Relaxed structures from a DFT study of P at the Σ3 (110) twist grain boundary in bcc Mo

They can include metastable forms and reference structures, such as a clean host or a free molecule. Learned potentials proposed many of the starting structures, and made any amorphous part.

A periodic cell (155 Mo and 1 P atoms), relaxed in r2SCAN with the first 24 atoms held:
156
Lattice="7.7178 5.4573 0 -7.7178 5.4573 0 -1.2939 -1.0299 29.1011" pbc="T T T"
Mo -3.859 4.106 0.008
Mo 3.859 4.106 0.008
Mo -3.859 6.834 0.008
Mo 3.859 6.834 0.008
Mo -1.278 2.285 0.075
Mo 1.276 3.164 0.08
Mo -1.278 5.014 0.075
Mo 6.44 5.014 0.075
Mo -6.442 5.892 0.08
Mo 1.276 5.893 0.08
Mo -1.278 7.742 0.075
Mo 1.276 8.621 0.08
Mo -3.873 1.317 26.81
Mo 1.288 2.204 26.816
Mo -3.873 4.046 26.81
Mo 3.845 4.046 26.81
Mo -6.43 4.932 26.816
Mo 1.288 4.933 26.816
Mo -3.873 6.774 26.81
Mo 1.288 7.661 26.816
Mo -1.293 0.379 26.88
Mo -1.293 3.108 26.88
Mo -1.293 5.836 26.88
Mo -1.293 8.565 26.88
Mo -0.001 1.371 2.289
Mo 2.574 2.286 2.275
Mo -2.574 3.191 2.276
Mo -0.001 4.1 2.288
Mo -5.144 5.015 2.275
Mo 2.573 5.015 2.276
Mo -2.575 5.919 2.276
Mo 5.142 5.919 2.276
Mo -0.001 6.828 2.288
Mo 2.574 7.744 2.276
Mo -2.575 8.648 2.276
Mo -0.001 9.557 2.288
Mo -1.289 2.295 4.506
Mo 1.287 3.199 4.506
Mo -3.86 4.11 4.501
Mo 3.858 4.11 4.502
Mo -1.289 5.024 4.507
Mo 6.429 5.023 4.507
Mo -6.432 5.927 4.506
Mo 1.286 5.927 4.505
Mo -3.86 6.839 4.5
Mo 3.858 6.839 4.5
Mo -1.289 7.752 4.506
Mo 1.286 8.655 4.506
Mo -0.003 1.391 6.738
Mo 2.572 2.299 6.74
Mo -2.579 3.212 6.738
Mo -0.003 4.12 6.738
Mo -5.145 5.028 6.741
Mo 2.573 5.031 6.739
Mo -2.577 5.942 6.735
Mo 5.14 5.941 6.737
Mo -0.004 6.849 6.74
Mo 2.571 7.756 6.738
Mo -2.579 8.668 6.736
Mo -0.003 9.578 6.738
Mo -1.29 2.312 8.972
Mo 1.282 3.218 8.963
Mo -3.864 4.128 8.968
Mo 3.854 4.129 8.975
Mo -1.295 5.04 8.971
Mo 6.428 5.041 8.969
Mo -6.435 5.945 8.969
Mo 1.282 5.946 8.967
Mo -3.865 6.855 8.977
Mo 3.856 6.862 8.977
Mo -1.29 7.773 8.972
Mo 1.285 8.678 8.972
Mo -0.004 1.414 11.18
Mo 2.567 2.309 11.194
Mo -2.579 3.22 11.208
Mo -0.012 4.139 11.184
Mo -5.155 5.049 11.211
Mo 2.565 5.047 11.192
Mo -2.583 5.952 11.196
Mo 5.14 5.96 11.201
Mo -0.006 6.872 11.186
Mo 2.567 7.776 11.2
Mo -2.574 8.687 11.199
Mo -0.001 9.608 11.2
Mo -1.249 2.332 13.435
Mo 1.283 3.254 13.37
Mo 3.85 4.112 13.431
Mo -1.283 5.075 13.39
Mo 6.419 5.089 13.403
Mo 1.27 5.961 13.396
Mo -3.867 6.843 13.443
Mo 3.847 6.841 13.449
Mo -1.288 7.805 13.391
Mo 1.264 8.696 13.406
Mo -3.869 4.112 13.452
Mo -6.472 5.994 13.457
P -0.025 1.287 15.72
Mo 2.55 3.04 15.728
Mo -0.002 3.978 15.691
Mo -2.597 4.897 15.739
Mo 5.103 4.873 15.731
Mo 2.562 5.79 15.745
Mo -0.013 6.749 15.686
Mo -2.595 7.621 15.734
Mo -0.026 9.517 15.694
Mo -2.578 2.151 15.752
Mo -5.146 3.046 15.755
Mo -5.155 5.783 15.775
Mo -1.286 0.365 17.916
Mo 1.259 2.158 17.924
Mo -1.298 3.081 17.94
Mo -3.867 3.982 17.947
Mo 3.842 3.985 17.946
Mo -6.44 4.901 17.947
Mo 1.265 4.906 17.932
Mo -1.299 5.814 17.934
Mo 3.846 6.714 17.949
Mo 1.27 7.633 17.936
Mo -1.293 8.536 17.935
Mo -3.867 6.715 17.951
Mo -0.012 1.271 20.154
Mo -2.582 2.18 20.163
Mo -5.161 3.093 20.152
Mo 2.559 3.088 20.155
Mo -0.008 3.999 20.152
Mo -2.575 4.905 20.152
Mo 5.136 4.912 20.156
Mo -5.153 5.818 20.162
Mo 2.561 5.817 20.157
Mo -0.012 6.729 20.153
Mo -2.582 7.643 20.158
Mo -0.017 9.461 20.152
Mo -1.294 0.371 22.396
Mo -3.865 1.282 22.384
Mo 1.273 2.188 22.391
Mo -1.294 3.099 22.395
Mo -3.867 4.012 22.389
Mo 3.85 4.013 22.396
Mo -6.445 4.917 22.391
Mo 1.276 4.914 22.388
Mo -1.295 5.827 22.393
Mo -3.869 6.743 22.385
Mo 1.273 7.647 22.388
Mo -1.297 8.559 22.392
Mo -0.009 1.294 24.613
Mo -2.578 2.196 24.616
Mo -5.154 3.11 24.601
Mo 2.564 3.112 24.602
Mo -7.726 4.023 24.617
Mo -0.011 4.023 24.616
Mo -2.579 4.926 24.613
Mo 5.139 4.925 24.613
Mo -5.154 5.841 24.604
Mo 2.562 5.843 24.607
Mo -0.01 6.751 24.614
Mo -2.576 7.652 24.617

A periodic cell (155 Mo and 1 P atoms), relaxed in r2SCAN with the first 24 atoms held:
156
Lattice="7.7178 5.4573 0 -7.7178 5.4573 0 -1.2939 -1.0299 29.1011" pbc="T T T"
Mo -3.859 4.106 0.008
Mo 3.859 4.106 0.008
Mo -3.859 6.834 0.008
Mo 3.859 6.834 0.008
Mo -1.278 2.285 0.075
Mo 1.276 3.164 0.08
Mo -1.278 5.014 0.075
Mo 6.44 5.014 0.075
Mo -6.442 5.892 0.08
Mo 1.276 5.893 0.08
Mo -1.278 7.742 0.075
Mo 1.276 8.621 0.08
Mo -3.873 1.317 26.81
Mo 1.288 2.204 26.816
Mo -3.873 4.046 26.81
Mo 3.845 4.046 26.81
Mo -6.43 4.932 26.816
Mo 1.288 4.933 26.816
Mo -3.873 6.774 26.81
Mo 1.288 7.661 26.816
Mo -1.293 0.379 26.88
Mo -1.293 3.108 26.88
Mo -1.293 5.836 26.88
Mo -1.293 8.565 26.88
Mo 0 1.361 2.291
Mo 2.575 2.276 2.276
Mo -2.575 3.18 2.279
Mo 0 4.09 2.289
Mo -5.142 5.004 2.279
Mo 2.575 5.005 2.278
Mo -2.572 5.911 2.272
Mo 5.144 5.908 2.276
Mo 0 6.818 2.291
Mo 2.573 7.731 2.272
Mo -2.574 8.637 2.278
Mo 0 9.547 2.289
Mo -1.287 2.273 4.508
Mo 1.287 3.178 4.506
Mo -3.859 4.091 4.491
Mo 3.859 4.091 4.504
Mo -1.29 5 4.51
Mo 6.431 5.004 4.507
Mo -6.431 5.909 4.507
Mo 1.288 5.906 4.507
Mo -3.861 6.819 4.506
Mo 3.861 6.821 4.506
Mo -1.288 7.733 4.508
Mo 1.29 8.639 4.509
Mo -0.001 1.362 6.74
Mo 2.575 2.272 6.737
Mo -2.575 3.181 6.747
Mo -0.004 4.088 6.735
Mo -5.145 4.999 6.748
Mo 2.568 4.991 6.747
Mo -2.578 5.909 6.737
Mo 5.141 5.909 6.735
Mo -0.001 6.819 6.734
Mo 2.576 7.729 6.738
Mo -2.57 8.647 6.745
Mo 0.002 9.55 6.734
Mo -1.291 2.262 8.968
Mo 1.284 3.173 8.975
Mo -3.86 4.09 8.965
Mo 3.858 4.09 8.968
Mo -1.287 5.007 8.963
Mo 6.431 5.007 8.975
Mo -6.43 5.918 8.967
Mo 1.286 5.909 8.963
Mo -3.859 6.818 8.967
Mo 3.857 6.819 8.967
Mo -1.288 7.728 8.964
Mo 1.284 8.631 8.962
P -0.003 1.364 11.205
Mo 2.571 2.27 11.174
Mo -2.583 3.182 11.181
Mo -0.013 4.082 11.163
Mo -5.138 4.996 11.181
Mo 2.575 5.005 11.187
Mo -2.57 5.916 11.187
Mo 5.142 5.907 11.175
Mo -0.002 6.82 11.173
Mo 2.567 7.72 11.187
Mo -2.58 8.63 11.187
Mo 0.009 9.559 11.162
Mo 1.266 3.133 13.346
Mo 6.45 5.05 13.341
Mo -1.28 2.281 13.35
Mo 3.856 4.077 13.444
Mo -1.274 5.015 13.371
Mo -6.44 5.903 13.354
Mo 1.276 5.891 13.379
Mo -3.86 6.799 13.441
Mo 3.857 6.812 13.442
Mo -1.278 7.753 13.376
Mo 1.273 8.629 13.376
Mo -3.86 4.077 13.455
Mo -0.001 1.315 15.664
Mo -2.576 2.23 15.72
Mo -5.142 3.106 15.741
Mo 2.569 3.116 15.72
Mo -0.001 4.039 15.663
Mo 5.145 4.942 15.711
Mo -2.583 4.951 15.734
Mo -5.149 5.829 15.724
Mo 2.586 5.844 15.747
Mo -0.003 6.773 15.671
Mo -2.592 7.672 15.74
Mo -0.005 9.507 15.665
Mo -1.291 0.395 17.925
Mo 1.282 2.214 17.925
Mo -1.287 3.119 17.931
Mo -3.861 4.031 17.94
Mo 3.856 4.031 17.94
Mo -6.439 4.947 17.931
Mo 1.28 4.944 17.931
Mo -1.287 5.848 17.933
Mo -3.862 6.764 17.942
Mo 3.858 6.754 17.942
Mo 1.279 7.675 17.933
Mo -1.288 8.58 17.932
Mo -0.005 1.304 20.149
Mo -0.004 4.032 20.149
Mo -0.005 6.761 20.15
Mo -0.006 9.491 20.149
Mo -2.574 2.217 20.156
Mo -5.15 3.119 20.155
Mo 2.567 3.12 20.156
Mo -2.574 4.945 20.156
Mo 5.145 4.944 20.157
Mo -5.15 5.848 20.155
Mo 2.568 5.848 20.155
Mo -2.574 7.673 20.155
Mo -1.29 0.392 22.395
Mo -3.863 1.305 22.389
Mo 1.278 2.209 22.388
Mo -1.29 3.12 22.395
Mo -3.863 4.034 22.389
Mo 3.855 4.034 22.387
Mo -6.439 4.938 22.389
Mo 1.278 4.937 22.389
Mo -1.29 5.85 22.394
Mo -3.863 6.763 22.389
Mo 1.278 7.666 22.388
Mo -1.29 8.578 22.395
Mo -0.007 1.304 24.615
Mo -2.576 2.208 24.614
Mo -5.152 3.123 24.603
Mo 2.566 3.123 24.604
Mo -7.725 4.033 24.614
Mo -0.007 4.033 24.614
Mo -2.576 4.936 24.614
Mo 5.142 4.937 24.615
Mo -5.152 5.852 24.603
Mo 2.566 5.851 24.603
Mo -0.007 6.762 24.614
Mo -2.576 7.666 24.614

A periodic cell (156 Mo and 1 P atoms), relaxed in r2SCAN with the first 24 atoms held:
157
Lattice="7.7178 5.4573 0 -7.7178 5.4573 0 -1.2939 -1.0299 29.1011" pbc="T T T"
Mo -3.859 4.106 0.008
Mo 3.859 4.106 0.008
Mo -3.859 6.834 0.008
Mo 3.859 6.834 0.008
Mo -1.278 2.285 0.075
Mo 1.276 3.164 0.08
Mo -1.278 5.014 0.075
Mo 6.44 5.014 0.075
Mo -6.442 5.892 0.08
Mo 1.276 5.893 0.08
Mo -1.278 7.742 0.075
Mo 1.276 8.621 0.08
Mo -3.873 1.317 26.81
Mo 1.288 2.204 26.816
Mo -3.873 4.046 26.81
Mo 3.845 4.046 26.81
Mo -6.43 4.932 26.816
Mo 1.288 4.933 26.816
Mo -3.873 6.774 26.81
Mo 1.288 7.661 26.816
Mo -1.293 0.379 26.88
Mo -1.293 3.108 26.88
Mo -1.293 5.836 26.88
Mo -1.293 8.565 26.88
Mo -0.007 1.374 2.276
Mo 2.568 2.288 2.262
Mo -2.581 3.194 2.262
Mo -0.007 4.104 2.275
Mo -5.15 5.017 2.263
Mo 2.567 5.016 2.263
Mo -2.581 5.922 2.261
Mo 5.137 5.921 2.261
Mo -0.007 6.832 2.276
Mo 2.568 7.746 2.262
Mo -2.581 8.65 2.262
Mo -0.007 9.56 2.275
Mo -1.303 2.3 4.48
Mo 1.275 3.203 4.481
Mo -3.871 4.116 4.476
Mo 3.847 4.115 4.474
Mo -1.302 5.029 4.481
Mo 6.417 5.027 4.481
Mo -6.443 5.929 4.481
Mo 1.275 5.934 4.482
Mo -3.871 6.843 4.475
Mo 3.846 6.844 4.476
Mo -1.301 7.756 4.482
Mo 1.274 8.659 4.483
Mo -0.024 1.395 6.699
Mo 2.556 2.306 6.697
Mo -2.596 3.219 6.705
Mo -0.024 4.129 6.699
Mo -5.163 5.032 6.705
Mo 2.557 5.042 6.701
Mo -2.595 5.947 6.705
Mo 5.123 5.948 6.696
Mo -0.02 6.857 6.707
Mo 2.559 7.77 6.705
Mo -2.595 8.675 6.702
Mo -0.023 9.578 6.702
Mo -1.322 2.315 8.912
Mo 1.255 3.23 8.885
Mo -3.881 4.143 8.943
Mo 3.839 4.146 8.911
Mo 6.402 5.044 8.926
Mo -1.317 5.055 8.934
Mo -6.465 5.94 8.906
Mo 1.266 5.967 8.915
Mo -3.88 6.86 8.924
Mo 3.834 6.871 8.933
Mo -1.315 7.773 8.937
Mo 1.26 8.681 8.934
Mo 2.483 2.36 11.03
Mo -0.047 1.409 11.127
Mo 0.001 4.124 11.065
Mo 2.555 5.073 11.148
Mo 5.114 5.966 11.14
Mo -2.612 8.696 11.148
Mo -0.034 9.594 11.131
Mo -2.599 3.239 11.164
Mo -5.181 5.06 11.153
Mo -2.612 5.969 11.188
Mo -0.025 6.869 11.152
Mo 2.554 7.801 11.155
Mo -4.285 7.154 13.22
Mo -1.012 4.872 13.268
Mo -1.278 7.857 13.333
Mo -1.312 2.272 13.374
Mo 1.238 3.225 13.371
Mo -3.884 4.122 13.425
Mo 3.853 4.262 13.428
Mo 6.411 5.082 13.363
Mo -6.54 5.9 13.358
Mo 1.321 6.002 13.377
Mo 3.842 6.885 13.425
Mo 1.262 8.687 13.379
P -2.635 6.085 14.226
Mo 0.022 1.27 15.697
Mo 0.045 3.964 15.746
Mo -5.101 5.811 15.718
Mo -0.037 6.7 15.683
Mo -0.012 9.457 15.688
Mo -2.576 2.12 15.765
Mo -5.144 3.056 15.751
Mo 2.56 3.097 15.779
Mo 5.132 4.939 15.758
Mo 2.565 5.801 15.779
Mo -2.63 7.763 15.853
Mo -2.502 4.697 15.996
Mo -6.42 4.907 17.943
Mo 1.264 7.633 17.948
Mo -1.275 0.348 17.97
Mo 1.301 2.163 17.976
Mo -1.249 3.041 18.02
Mo -3.887 3.957 18.029
Mo 3.847 4.006 18.003
Mo 1.281 4.91 17.988
Mo -1.278 5.828 18.007
Mo -3.855 6.705 17.984
Mo 3.854 6.717 17.983
Mo -1.28 8.558 17.984
Mo 0.007 1.259 20.192
Mo -2.569 2.175 20.2
Mo -5.157 3.086 20.193
Mo 2.573 3.085 20.189
Mo 0.001 3.999 20.191
Mo -2.57 4.908 20.204
Mo 5.145 4.914 20.192
Mo -5.149 5.815 20.197
Mo 2.563 5.823 20.194
Mo -0.002 6.735 20.192
Mo -2.574 7.645 20.198
Mo 0 9.458 20.184
Mo -1.286 0.371 22.421
Mo -3.862 1.283 22.415
Mo 1.281 2.19 22.417
Mo -1.287 3.097 22.423
Mo -3.863 4.009 22.417
Mo 3.857 4.015 22.416
Mo -6.436 4.916 22.411
Mo 1.281 4.913 22.416
Mo -1.29 5.829 22.424
Mo -3.86 6.742 22.416
Mo 1.278 7.643 22.413
Mo -1.288 8.561 22.419
Mo -0.006 1.292 24.628
Mo -2.574 2.196 24.629
Mo -5.151 3.112 24.617
Mo 2.567 3.111 24.618
Mo -7.725 4.021 24.63
Mo -0.006 4.023 24.631
Mo -2.575 4.925 24.629
Mo 5.143 4.925 24.628
Mo -5.152 5.841 24.619
Mo 2.566 5.84 24.616
Mo -0.007 6.75 24.629
Mo -2.576 7.655 24.629

A slab (156 Mo and 1 P atoms), relaxed in r2SCAN with the first 24 atoms held:
157
Lattice="7.7178 5.4573 0 -7.7178 5.4573 0 0 0 39.62" pbc="T T F"
Mo 1.286 2.173 17.513
Mo -3.873 4.019 17.513
Mo 3.845 4.019 17.513
Mo -6.432 4.901 17.513
Mo 1.286 4.902 17.513
Mo -3.873 6.747 17.513
Mo 3.845 6.748 17.513
Mo 1.286 7.63 17.513
Mo -1.294 3.096 17.575
Mo -1.294 5.824 17.575
Mo 6.424 5.825 17.575
Mo -1.294 8.553 17.575
Mo 2.565 3.096 19.814
Mo -5.153 5.824 19.814
Mo 2.565 5.825 19.814
Mo 2.565 8.553 19.814
Mo -0.017 2.171 19.882
Mo -2.57 4.021 19.882
Mo 5.148 4.021 19.882
Mo -0.017 4.9 19.882
Mo -2.57 6.75 19.882
Mo 5.148 6.75 19.882
Mo -0.017 7.628 19.882
Mo -0.017 10.357 19.882
Mo -0.008 1.278 6.501
Mo -2.58 2.185 6.501
Mo 2.565 3.096 6.501
Mo -0.008 4.007 6.501
Mo -2.58 4.914 6.501
Mo 5.138 4.914 6.501
Mo -5.153 5.825 6.502
Mo 2.565 5.825 6.501
Mo -0.008 6.736 6.501
Mo -2.58 7.642 6.501
Mo 2.565 8.553 6.502
Mo -0.008 9.464 6.501
Mo 1.279 2.186 8.62
Mo -1.294 3.096 8.621
Mo -3.866 4.006 8.62
Mo 3.851 4.006 8.62
Mo -6.439 4.915 8.62
Mo 1.278 4.915 8.62
Mo -1.294 5.825 8.621
Mo 6.424 5.825 8.621
Mo -3.866 6.734 8.62
Mo 3.851 6.734 8.62
Mo 1.279 7.644 8.62
Mo -1.294 8.553 8.621
Mo -0.009 1.277 10.858
Mo -2.579 2.187 10.859
Mo 2.565 3.096 10.86
Mo -0.009 4.005 10.859
Mo -2.579 4.915 10.859
Mo 5.139 4.915 10.859
Mo -5.153 5.825 10.86
Mo 2.565 5.825 10.86
Mo -0.009 6.734 10.859
Mo -2.579 7.644 10.859
Mo 2.565 8.553 10.86
Mo -0.009 9.462 10.859
Mo 1.277 2.183 13.091
Mo -1.294 3.096 13.097
Mo -3.865 4.008 13.091
Mo 3.853 4.008 13.091
Mo -6.441 4.912 13.091
Mo 1.277 4.912 13.091
Mo -1.294 5.825 13.097
Mo 6.424 5.824 13.097
Mo -3.864 6.737 13.091
Mo 3.853 6.737 13.091
Mo 1.277 7.641 13.091
Mo -1.294 8.553 13.097
Mo -0.009 1.279 15.316
Mo -2.578 2.184 15.316
Mo 2.565 3.096 15.305
Mo -0.009 4.008 15.316
Mo -2.578 4.913 15.316
Mo 5.14 4.913 15.316
Mo -5.152 5.824 15.305
Mo 2.565 5.824 15.305
Mo -0.009 6.736 15.316
Mo -2.578 7.641 15.316
Mo 2.565 8.553 15.305
Mo -0.009 9.465 15.316
Mo 1.281 1.28 22.08
Mo -1.294 3.096 22.09
Mo 1.281 4.008 22.078
Mo -3.868 4.913 22.08
Mo 3.849 4.913 22.08
Mo -1.293 5.825 22.089
Mo 6.424 5.824 22.089
Mo 1.281 6.737 22.078
Mo -3.868 7.641 22.077
Mo 3.85 7.641 22.076
Mo -1.293 8.553 22.091
Mo 1.282 9.466 22.077
Mo -0.006 2.183 24.304
Mo 2.565 3.096 24.302
Mo -2.581 4.009 24.303
Mo 5.136 4.007 24.305
Mo -0.005 4.913 24.305
Mo -5.152 5.826 24.299
Mo 2.566 5.825 24.297
Mo -2.581 6.737 24.307
Mo 5.137 6.737 24.308
Mo -0.005 7.642 24.304
Mo 2.565 8.553 24.302
Mo -0.005 10.37 24.307
Mo 1.281 1.274 26.538
Mo -1.291 3.098 26.538
Mo 1.284 4.003 26.53
Mo -3.869 4.917 26.537
Mo 3.852 4.915 26.537
Mo -1.296 5.826 26.531
Mo 6.424 5.821 26.534
Mo 1.279 6.731 26.537
Mo -3.867 7.645 26.536
Mo 3.85 7.644 26.529
Mo -1.294 8.555 26.538
Mo 1.282 9.465 26.534
Mo -0.012 2.174 28.758
Mo 2.564 3.095 28.764
Mo -2.586 3.999 28.754
Mo 5.138 4.005 28.771
Mo -0.008 4.915 28.77
Mo -5.152 5.826 28.769
Mo 2.572 5.831 28.753
Mo -2.578 6.736 28.765
Mo 5.138 6.732 28.767
Mo -0.003 7.655 28.758
Mo 2.566 8.556 28.765
Mo -0.007 10.372 28.771
Mo 1.278 1.282 31.025
Mo -1.3 3.083 31.004
Mo 1.262 4.016 30.966
Mo -3.858 4.921 31.018
Mo 3.844 4.908 31.018
Mo -1.277 5.814 30.965
Mo 6.416 5.807 31.016
Mo 1.286 6.747 31.004
Mo -3.866 7.644 31.007
Mo 3.852 7.643 31.002
Mo -1.292 8.548 31.024
Mo 1.287 9.481 31.017
Mo -0.021 2.177 33.128
Mo -2.579 3.992 33.128
Mo -0.007 4.914 33.089
Mo 2.565 5.839 33.128
Mo 5.124 6.704 33.131
Mo 0.007 7.651 33.128
Mo 2.579 8.585 33.132
Mo -0.007 10.372 33.148
Mo 2.495 3.148 33.16
Mo 5.123 3.985 33.222
Mo -5.137 5.845 33.223
Mo -2.51 6.682 33.159
P -3.864 7.646 34.845

A slab (155 Mo and 1 P atoms), relaxed in r2SCAN with the first 24 atoms held:
156
Lattice="7.7178 5.4573 0 -7.7178 5.4573 0 0 0 39.62" pbc="T T F"
Mo 1.286 2.173 17.513
Mo -3.873 4.019 17.513
Mo 3.845 4.019 17.513
Mo -6.432 4.901 17.513
Mo 1.286 4.902 17.513
Mo -3.873 6.747 17.513
Mo 3.845 6.748 17.513
Mo 1.286 7.63 17.513
Mo -1.294 3.096 17.575
Mo -1.294 5.824 17.575
Mo 6.424 5.825 17.575
Mo -1.294 8.553 17.575
Mo 2.565 3.096 19.814
Mo -5.153 5.824 19.814
Mo 2.565 5.825 19.814
Mo 2.565 8.553 19.814
Mo -0.017 2.171 19.882
Mo -2.57 4.021 19.882
Mo 5.148 4.021 19.882
Mo -0.017 4.9 19.882
Mo -2.57 6.75 19.882
Mo 5.148 6.75 19.882
Mo -0.017 7.628 19.882
Mo -0.017 10.357 19.882
Mo -0.009 1.279 6.5
Mo -2.581 2.185 6.5
Mo 2.564 3.096 6.5
Mo -0.009 4.007 6.5
Mo -2.58 4.914 6.5
Mo 5.137 4.914 6.5
Mo -5.153 5.825 6.5
Mo 2.564 5.825 6.5
Mo -0.009 6.736 6.5
Mo -2.58 7.642 6.5
Mo 2.564 8.553 6.5
Mo -0.009 9.464 6.5
Mo 1.278 2.187 8.619
Mo -1.295 3.096 8.62
Mo -3.867 4.006 8.619
Mo 3.851 4.006 8.619
Mo -6.44 4.915 8.619
Mo 1.278 4.915 8.619
Mo -1.294 5.825 8.62
Mo 6.423 5.825 8.62
Mo -3.867 6.734 8.619
Mo 3.851 6.734 8.619
Mo 1.278 7.644 8.619
Mo -1.295 8.553 8.62
Mo -0.009 1.277 10.858
Mo -2.58 2.187 10.858
Mo 2.565 3.096 10.859
Mo -0.009 4.005 10.858
Mo -2.579 4.916 10.858
Mo 5.138 4.915 10.858
Mo -5.153 5.825 10.859
Mo 2.564 5.825 10.859
Mo -0.009 6.734 10.858
Mo -2.58 7.644 10.858
Mo 2.565 8.553 10.859
Mo -0.009 9.463 10.858
Mo 1.277 2.184 13.091
Mo -1.294 3.096 13.097
Mo -3.865 4.009 13.091
Mo 3.853 4.009 13.091
Mo -6.441 4.912 13.091
Mo 1.277 4.912 13.091
Mo -1.294 5.825 13.097
Mo 6.424 5.825 13.097
Mo -3.865 6.737 13.091
Mo 3.853 6.737 13.091
Mo 1.277 7.641 13.091
Mo -1.294 8.553 13.097
Mo -0.009 1.28 15.316
Mo -2.578 2.184 15.316
Mo 2.565 3.096 15.304
Mo -0.009 4.008 15.316
Mo -2.578 4.913 15.316
Mo 5.14 4.913 15.316
Mo -5.153 5.825 15.305
Mo 2.565 5.825 15.305
Mo -0.009 6.737 15.316
Mo -2.579 7.642 15.316
Mo 2.565 8.553 15.305
Mo -0.009 9.465 15.316
Mo 1.282 1.279 22.079
Mo -1.294 3.096 22.093
Mo 1.28 4.007 22.075
Mo -3.868 4.912 22.08
Mo 3.849 4.913 22.08
Mo -1.293 5.826 22.087
Mo 6.424 5.825 22.087
Mo 1.282 6.737 22.081
Mo -3.868 7.641 22.077
Mo 3.85 7.641 22.076
Mo -1.294 8.554 22.091
Mo 1.281 9.465 22.076
Mo -0.006 2.185 24.305
Mo 2.566 3.096 24.302
Mo -2.579 4.012 24.3
Mo 5.136 4.008 24.305
Mo -0.006 4.913 24.309
Mo -5.152 5.825 24.299
Mo 2.563 5.821 24.294
Mo -2.583 6.737 24.308
Mo 5.135 6.737 24.309
Mo -0.006 7.64 24.306
Mo 2.566 8.553 24.303
Mo -0.006 10.37 24.307
Mo 1.28 1.277 26.535
Mo -1.295 3.095 26.54
Mo 1.281 4.006 26.537
Mo -3.868 4.915 26.541
Mo 3.85 4.918 26.541
Mo -1.295 5.824 26.538
Mo 6.425 5.824 26.531
Mo 1.282 6.735 26.54
Mo -3.868 7.645 26.534
Mo 3.85 7.645 26.523
Mo -1.294 8.553 26.535
Mo 1.279 9.463 26.531
Mo -0.008 10.372 28.747
Mo -0.011 2.19 28.757
Mo 2.56 3.09 28.777
Mo -2.582 4.004 28.768
Mo 5.133 4.003 28.757
Mo -0.008 4.915 28.771
Mo -5.148 5.828 28.755
Mo 2.567 5.827 28.766
Mo -2.574 6.741 28.779
Mo 5.135 6.738 28.763
Mo -0.005 7.64 28.758
Mo 2.567 8.551 28.762
Mo 1.268 1.259 31
Mo -1.288 3.1 31.018
Mo 1.273 4.004 31.024
Mo -3.864 4.92 31.011
Mo 3.849 4.911 31.01
Mo -1.289 5.828 31.023
Mo 6.418 5.824 30.965
Mo 1.273 6.732 31.018
Mo -3.866 7.644 31.017
Mo 3.851 7.644 31.019
Mo -1.283 8.572 31
Mo 1.284 9.464 30.966
Mo -0.014 2.128 33.09
Mo 2.575 3.106 33.128
Mo -2.569 4.023 33.137
Mo 5.17 4.022 33.097
Mo -5.188 5.81 33.097
Mo 2.553 5.808 33.138
Mo -2.59 6.725 33.127
Mo 5.106 6.751 33.135
Mo -0.002 7.703 33.091
Mo 2.594 8.539 33.135
P -0.01 10.374 33.086
Mo -0.007 4.915 33.15
